Relaxed structures from a DFT study of the asymmetric 52.2° grain boundary (5 -11 3)/(-5 -9 7) (Σ31) in CsCl-type IrAl

They can include metastable forms and reference structures, such as a clean host or a free molecule. Learned potentials proposed many of the starting structures, and made any amorphous part.

A form of the boundary (128 Al and 128 Ir atoms), relaxed in r2SCAN:
256
Lattice="7.3328 0 -0.0036 1.2221 15.2154 -0.0067 1.3706 4.4701 31.7333" pbc="T T T"
Al 4.277 7.608 0
Ir 3.059 12.422 0.083
Al 0.606 2.018 0.275
Ir 6.723 6.825 0.36
Al 5.519 11.624 0.44
Ir 3.058 1.224 0.618
Al 1.826 6.037 0.754
Ir 7.957 10.841 0.815
Al 5.509 0.437 0.983
Ir 4.281 5.253 1.084
Al 3.073 10.052 1.183
Ir 1.845 14.864 1.309
Al 6.732 4.469 1.474
Ir 5.521 9.275 1.532
Al 4.304 14.079 1.673
Ir 1.83 3.676 1.835
Al 7.949 8.474 1.946
Ir 6.749 13.278 2.013
Al 4.285 2.892 2.211
Ir 3.077 7.712 2.263
Al 1.866 12.497 2.381
Ir 6.737 2.096 2.56
Al 5.535 6.922 2.667
Ir 4.313 11.712 2.704
Al 1.853 1.315 2.92
Ir 0.612 6.127 3.002
Al 6.755 10.907 3.137
Ir 4.313 0.511 3.254
Al 3.106 5.348 3.373
Ir 1.88 10.147 3.447
Al 7.973 14.938 3.615
Ir 5.53 4.544 3.735
Al 4.35 9.36 3.864
Ir 3.097 14.15 3.916
Ir 6.784 8.565 4.239
Al 0.556 3.767 4.269
Al 5.546 13.368 4.322
Ir 3.063 2.936 4.44
Al 1.867 7.833 4.59
Ir 8.009 12.583 4.646
Al 5.545 2.236 4.933
Ir 4.346 7.031 4.871
Al 3.118 11.791 5.022
Ir 0.622 1.354 5.189
Ir 5.583 11.05 5.373
Ir 1.911 5.463 5.498
Al 6.791 6.272 5.508
Al 4.265 15.765 5.585
Al 8.071 10.218 5.783
Ir 6.761 15.006 5.878
Al 4.566 4.616 6.027
Ir 3.339 9.574 6.17
Al 1.895 14.195 6.27
Ir 4.302 13.415 6.554
Al 1.756 2.902 6.794
Al 5.886 8.916 6.813
Al 2.739 7.22 6.961
Al 6.803 12.659 6.955
Ir 4.22 2.153 7.088
Ir 1.986 11.84 7.3
Ir 7.398 4.619 7.436
Al 6.668 1.489 7.515
Ir 5.134 6.651 7.641
Ir 3.005 4.676 7.88
Ir 1.279 9.159 7.989
Ir 3.047 15.789 7.95
Ir 4.91 11.305 8.206
Al 5.534 14.967 8.184
Al 7.508 6.94 8.359
Ir 8.087 14.25 8.493
Al 5.363 3.798 8.627
Al 3.765 9.094 8.688
Al 7.379 11.198 9.031
Al 3.414 13.372 9.125
Ir 2.613 6.912 9.361
Al 2.948 2.29 9.541
Ir 6.188 8.932 9.543
Al 1.232 4.749 9.618
Ir 7.538 2.489 9.652
Ir 2.526 11.057 9.927
Al 5.065 6.691 10.077
Al 7.246 15.722 10.165
Ir 6.014 13.264 10.265
Al 1.314 8.835 10.449
Ir 3.773 4.595 10.494
Al 4.959 10.947 10.708
Ir 2.421 15.319 10.75
Ir 7.447 6.635 10.95
Al 8.534 13.08 10.96
Al 6.23 4.359 11.146
Ir 3.766 8.695 11.306
Ir 4.863 2.182 11.454
Al 4.836 15.17 11.516
Ir 7.393 10.766 11.606
Al 2.554 6.438 11.774
Ir 3.67 12.858 11.985
Ir 1.273 4.219 12.084
Al 6.192 8.525 12.087
Al 7.386 1.975 12.168
Al 2.512 10.609 12.447
Ir 7.339 14.912 12.536
Ir 5 6.264 12.585
Al 6.119 12.679 12.788
Al 3.718 4.001 12.87
Ir 1.317 8.357 13
Ir 3.69 16.984 13.082
Ir 4.964 10.42 13.325
Al 2.473 14.737 13.263
Al 7.435 6.06 13.388
Ir 6.174 3.83 13.707
Ir 8.577 12.476 13.693
Al 3.765 8.151 13.795
Al 6.146 16.797 13.879
Ir 2.538 5.896 14.236
Al 7.394 10.229 14.165
Ir 4.921 14.53 14.172
Al 1.288 3.622 14.512
Al 3.698 12.3 14.525
Ir 6.201 7.963 14.644
Ir 8.594 16.593 14.734
Ir 2.517 10.04 15.026
Al 7.365 14.345 15.016
Al 4.993 5.696 15.054
Ir 3.741 3.451 15.351
Ir 6.151 12.092 15.408
Al 1.313 7.765 15.505
Al 3.714 16.413 15.537
Ir 2.481 14.154 15.839
Ir 7.444 5.532 15.884
Al 4.955 9.836 15.868
Al 6.212 3.273 16.186
Al 8.613 11.92 16.218
Ir 3.775 7.594 16.315
Ir 6.184 16.234 16.372
Al 2.561 5.34 16.707
Ir 7.408 9.646 16.697
Al 4.932 13.99 16.669
Ir 1.331 3.093 16.989
Ir 3.724 11.723 17.079
Al 6.228 7.386 17.198
Al 8.637 16.064 17.211
Ir 7.388 13.789 17.487
Ir 5.005 5.155 17.551
Al 2.531 9.456 17.559
Al 3.779 2.889 17.844
Al 6.161 11.535 17.928
Ir 1.349 7.209 18.03
Ir 3.752 15.856 18.016
Al 2.49 13.625 18.335
Ir 4.962 9.265 18.399
Al 7.452 4.948 18.46
Ir 6.235 2.701 18.641
Ir 8.608 11.328 18.723
Al 3.807 7.006 18.935
Al 6.208 15.684 18.853
Ir 4.926 13.422 19.138
Ir 2.587 4.774 19.187
Al 7.413 9.076 19.277
Al 3.734 11.16 19.636
Ir 8.652 15.467 19.639
Al 2.539 17.711 19.555
Ir 6.255 6.828 19.738
Al 7.372 13.247 19.95
Ir 2.533 8.92 20.117
Al 5.09 4.516 20.207
Ir 5.062 17.503 20.269
Ir 6.159 10.991 20.417
Al 3.696 15.327 20.577
Al 1.391 6.605 20.763
Ir 2.479 13.05 20.773
Ir 7.504 4.367 20.973
Al 4.966 8.738 21.015
Ir 6.153 15.09 21.229
Al 8.611 10.85 21.274
Ir 3.911 6.421 21.458
Al 2.679 3.964 21.558
Al 4.861 12.995 21.646
Ir 7.4 8.628 21.796
Al 8.693 14.937 22.105
Ir 2.387 17.196 22.071
Ir 3.737 10.753 22.18
Al 6.978 17.395 22.182
Ir 7.312 12.773 22.362
Al 6.512 6.313 22.598
Al 2.546 8.488 22.692
Al 6.16 10.591 23.035
Al 4.563 15.887 23.097
Ir 1.838 5.435 23.23
Al 2.418 12.746 23.364
Al 4.392 4.718 23.54
Ir 5.016 8.381 23.517
Ir 8.646 10.526 23.734
Ir 6.879 3.896 23.773
Ir 6.921 15.009 23.843
Ir 4.792 13.035 24.083
Al 3.258 18.197 24.208
Ir 2.527 15.067 24.287
Ir 7.939 7.845 24.424
Ir 5.706 17.532 24.635
Al 3.123 7.026 24.768
Al 7.187 12.466 24.762
Al 4.04 10.769 24.911
Al 8.17 16.783 24.929
Ir 5.623 6.271 25.169
Al 8.031 5.49 25.454
Ir 6.586 10.111 25.553
Al 5.359 15.07 25.696
Ir 3.165 4.68 25.845
Al 1.855 9.467 25.94
Al 5.661 3.921 26.138
Al 3.134 13.413 26.215
Ir 8.015 14.222 26.225
Ir 4.342 8.635 26.35
Ir 9.304 18.332 26.534
Al 6.808 7.894 26.702
Al 4.381 17.449 26.79
Ir 5.58 12.655 26.852
Ir 1.917 7.103 27.077
Al 8.058 11.853 27.133
Ir 6.863 16.75 27.283
Al 4.38 6.317 27.401
Ir 3.142 11.121 27.484
Al 9.369 15.919 27.454
Ir 6.829 5.535 27.807
Al 5.575 10.325 27.859
Ir 4.396 15.142 27.988
Al 1.953 4.748 28.108
Ir 8.046 9.539 28.276
Al 6.819 14.337 28.351
Ir 5.612 19.175 28.469
Al 3.171 8.779 28.586
Ir 9.313 13.558 28.721
Al 8.072 18.37 28.803
Ir 5.612 7.973 29.02
Al 4.39 12.764 29.057
Ir 3.188 17.59 29.163
Al 8.06 7.189 29.342
Ir 6.849 11.973 29.46
Al 5.641 16.794 29.512
Ir 3.176 6.407 29.71
Al 1.976 11.211 29.777
Ir 8.095 16.009 29.888
Al 5.621 5.607 30.05
Ir 4.404 10.41 30.191
Al 3.194 15.217 30.249
Ir 8.08 4.822 30.414
Al 6.853 9.633 30.54
Ir 5.645 14.433 30.639
Al 4.417 19.248 30.74
Ir 1.969 8.844 30.909
Al 8.1 13.648 30.969
Ir 6.868 18.462 31.106
Al 4.406 8.062 31.283
Ir 3.203 12.861 31.363
Al 9.32 17.668 31.448
Ir 6.866 7.264 31.64

A form of the boundary (131 Al and 131 Ir atoms), relaxed in r2SCAN:
262
Lattice="7.3328 0 -0.0047 1.2221 15.2154 -0.0053 2.5582 4.2225 32.4086" pbc="T T T"
Al 4.277 7.608 0
Ir 3.056 12.42 0.086
Al 0.607 2.011 0.273
Ir 6.723 6.814 0.387
Al 5.51 11.63 0.448
Ir 3.054 1.223 0.616
Al 1.833 6.036 0.741
Ir 7.955 10.849 0.796
Al 5.506 0.442 0.976
Ir 4.273 5.25 1.101
Al 3.074 10.057 1.168
Ir 1.843 14.868 1.318
Al 6.716 4.461 1.508
Ir 5.517 9.265 1.542
Al 4.293 14.078 1.676
Ir 1.841 3.677 1.833
Al 7.967 8.479 1.905
Ir 6.743 13.295 2.013
Al 4.293 2.892 2.202
Ir 3.062 7.707 2.248
Al 1.86 12.508 2.387
Ir 6.735 2.096 2.548
Al 5.498 6.9 2.693
Ir 4.304 11.718 2.708
Al 1.853 1.326 2.935
Ir 7.967 6.13 3.014
Al 6.757 10.931 3.088
Ir 4.294 0.526 3.25
Al 3.084 5.349 3.432
Ir 1.869 10.149 3.415
Al 7.964 14.956 3.638
Ir 5.5 4.543 3.745
Al 4.31 9.336 3.855
Ir 3.096 14.159 3.941
Al 0.632 3.778 4.163
Ir 6.78 8.58 4.163
Al 5.547 13.379 4.321
Ir 3.092 2.983 4.46
Al 1.923 7.778 4.595
Ir 7.982 12.588 4.634
Al 5.504 2.174 4.893
Ir 4.351 6.99 4.936
Al 3.117 11.811 5.022
Ir 0.64 1.373 5.159
Al 6.736 6.223 5.323
Ir 5.577 11.016 5.347
Al 4.322 15.84 5.606
Ir 1.898 5.437 5.655
Al 8.011 10.207 5.713
Ir 6.743 15.015 5.891
Ir 3.143 9.491 6.069
Ir 6.709 3.845 6.32
Al 1.843 14.208 6.272
Al 4.293 4.795 6.466
Al 5.706 8.635 6.459
Ir 4.361 13.431 6.589
Al 1.947 3.063 6.719
Ir 8.164 7.899 6.863
Al 6.765 12.608 7.025
Ir 4.319 2.235 7.149
Ir 1.851 11.845 7.197
Al 4.485 10.982 7.608
Al 6.727 1.515 7.672
Al 7.427 5.659 7.771
Ir 3.025 15.811 7.754
Al 3.651 7.971 7.922
Al 5.57 15.108 8.306
Ir 2.526 5.881 8.371
Al 7.475 10.183 8.364
Ir 7.962 14.239 8.469
Ir 8.1 3.249 8.767
Al 3.45 13.009 8.85
Ir 6.109 8.008 8.852
Al 4.961 5.805 9.195
Ir 2.624 10.129 9.217
Ir 3.675 3.671 9.505
Al 8.612 7.856 9.492
Ir 5.987 12.293 9.538
Al 2.414 1.509 9.907
Al 4.991 9.96 10.048
Al 6.06 3.369 10.134
Ir 7.401 5.603 10.185
Al 8.511 12.176 10.25
Ir 2.424 14.467 10.395
Ir 3.709 7.719 10.505
Ir 6.105 16.361 10.606
Al 2.517 5.484 10.868
Ir 7.407 9.827 10.897
Al 4.895 14.174 10.973
Al 6.174 7.549 11.319
Ir 3.683 11.873 11.341
Ir 1.281 3.326 11.363
Al 8.518 16.337 11.376
Al 2.494 9.642 11.706
Ir 4.937 5.306 11.751
Ir 7.33 13.962 11.835
Al 3.734 3.035 11.96
Al 6.143 11.725 12.097
Ir 8.612 7.401 12.177
Ir 3.694 16.048 12.417
Al 7.382 5.134 12.612
Ir 4.943 9.44 12.61
Al 2.461 13.748 12.711
Ir 6.144 2.888 12.878
Al 3.719 7.185 13.001
Ir 8.583 11.504 13.021
Al 6.141 15.842 13.111
Ir 2.51 4.956 13.436
Al 7.386 9.266 13.43
Ir 4.906 13.565 13.524
Al 1.268 2.677 13.733
Ir 6.166 7.014 13.869
Al 3.696 11.323 13.855
Ir 8.574 15.648 14.019
Al 4.941 4.743 14.224
Ir 2.502 9.072 14.298
Al 7.355 13.385 14.301
Ir 3.718 2.496 14.552
Al 8.624 6.823 14.679
Ir 6.144 11.123 14.722
Al 3.702 15.447 14.846
Ir 7.388 4.566 15.08
Al 4.938 8.881 15.148
Ir 2.468 13.182 15.206
Al 6.148 2.297 15.361
Ir 3.733 6.635 15.553
Al 8.589 10.938 15.557
Ir 6.142 15.248 15.676
Al 2.515 4.364 15.905
Ir 7.39 8.684 15.985
Al 4.924 12.992 16.025
Ir 9.824 17.322 16.196
Al 6.19 6.446 16.374
Ir 3.723 10.754 16.414
Al 8.598 15.074 16.494
Ir 4.971 4.19 16.723
Al 2.524 8.5 16.841
Ir 7.38 12.803 16.845
Al 4.965 17.141 17.038
Ir 8.646 6.256 17.193
Al 6.175 10.557 17.251
Ir 3.725 14.872 17.318
Al 7.412 3.991 17.553
Ir 4.969 8.315 17.677
Al 2.489 12.615 17.719
Ir 7.395 16.942 17.847
Al 3.758 6.053 18.097
Ir 8.611 10.366 18.1
Al 6.173 14.695 18.174
Ir 2.539 3.79 18.38
Al 7.417 8.115 18.543
Ir 4.947 12.423 18.529
Al 9.845 16.761 18.666
Ir 6.207 5.873 18.875
Al 3.727 10.172 18.968
Ir 8.603 14.482 18.963
Al 4.972 3.595 19.288
Ir 2.53 7.933 19.378
Al 7.394 12.253 19.398
Ir 4.97 16.55 19.521
Al 8.652 5.689 19.687
Ir 6.17 9.998 19.789
Al 3.731 14.304 19.787
Ir 7.419 3.39 19.981
Ir 2.502 12.037 20.221
Al 4.97 7.712 20.301
Al 7.379 16.403 20.438
Ir 3.783 5.475 20.564
Ir 6.176 14.132 20.648
Al 8.619 9.796 20.693
Al 2.595 3.101 21.022
Ir 9.832 16.111 21.035
Ir 7.43 7.565 21.057
Al 4.939 11.889 21.079
Al 6.218 5.263 21.425
Ir 3.706 9.611 21.502
Al 8.596 13.954 21.531
Ir 5.008 3.077 21.793
Ir 7.404 11.719 21.893
Ir 8.69 4.971 22.003
Al 2.602 7.262 22.149
Ir 3.712 13.835 22.214
Al 5.053 16.069 22.265
Al 6.122 9.478 22.35
Al 8.699 17.929 22.491
Ir 5.126 7.145 22.861
Al 2.501 11.582 22.906
Ir 7.438 15.767 22.893
Ir 8.489 9.309 23.181
Al 6.152 13.633 23.203
Al 7.663 6.429 23.549
Ir 5.005 11.43 23.546
Ir 3.013 16.189 23.631
Ir 3.151 5.199 23.929
Al 3.638 9.255 24.035
Ir 8.587 13.557 24.028
Al 5.543 4.33 24.092
Al 7.462 11.467 24.477
Ir 8.088 3.627 24.644
Al 3.686 13.779 24.627
Al 4.386 17.923 24.727
Al 6.629 8.456 24.791
Ir 9.262 7.593 25.202
Ir 6.794 17.203 25.25
Al 4.348 6.83 25.373
Ir 2.949 11.539 25.536
Al 9.166 16.375 25.679
Ir 6.752 6.007 25.809
Al 5.407 10.803 25.94
Al 6.82 14.643 25.933
Al 9.271 5.23 26.126
Ir 4.404 15.593 26.078
Ir 7.971 9.947 26.329
Ir 4.37 4.423 26.507
Al 3.102 9.231 26.685
Ir 9.215 14.001 26.744
Al 6.792 3.598 26.792
Ir 5.536 8.422 27.051
Al 4.377 13.215 27.075
Ir 10.474 18.065 27.239
Al 7.996 7.627 27.376
Ir 6.762 12.448 27.462
Al 5.61 17.264 27.506
Ir 3.131 6.85 27.764
Al 9.19 11.66 27.803
Ir 8.022 16.455 27.939
Al 5.566 6.059 28.078
Ir 4.333 10.858 28.236
Al 10.481 15.659 28.235
Ir 8.017 5.279 28.457
Al 6.803 10.102 28.544
Ir 5.613 14.895 28.653
Al 3.149 4.482 28.76
Ir 9.244 9.289 28.984
Al 8.029 14.088 28.966
Ir 6.819 18.912 29.148
Al 4.356 8.507 29.311
Ir 3.146 13.308 29.384
Al 9.26 18.112 29.464
Ir 6.809 7.72 29.69
Al 5.615 12.538 29.706
Ir 4.378 17.342 29.85
Al 9.253 6.93 30.012
Ir 8.051 11.731 30.15
Al 6.82 16.546 30.196
Ir 4.37 6.142 30.385
Al 3.146 10.959 30.493
Ir 9.272 15.761 30.566
Al 6.82 5.359 30.722
Ir 5.596 10.172 30.857
Al 4.397 14.977 30.891
Ir 9.27 4.57 31.081
Al 8.039 9.381 31.231
Ir 6.84 14.188 31.298
Al 5.607 18.996 31.422
Ir 3.158 8.589 31.603
Al 9.28 13.402 31.657
Ir 8.059 18.215 31.782
Al 5.603 7.808 31.951
Ir 4.39 12.624 32.011
Al 10.506 17.427 32.126
Ir 8.057 7.018 32.313
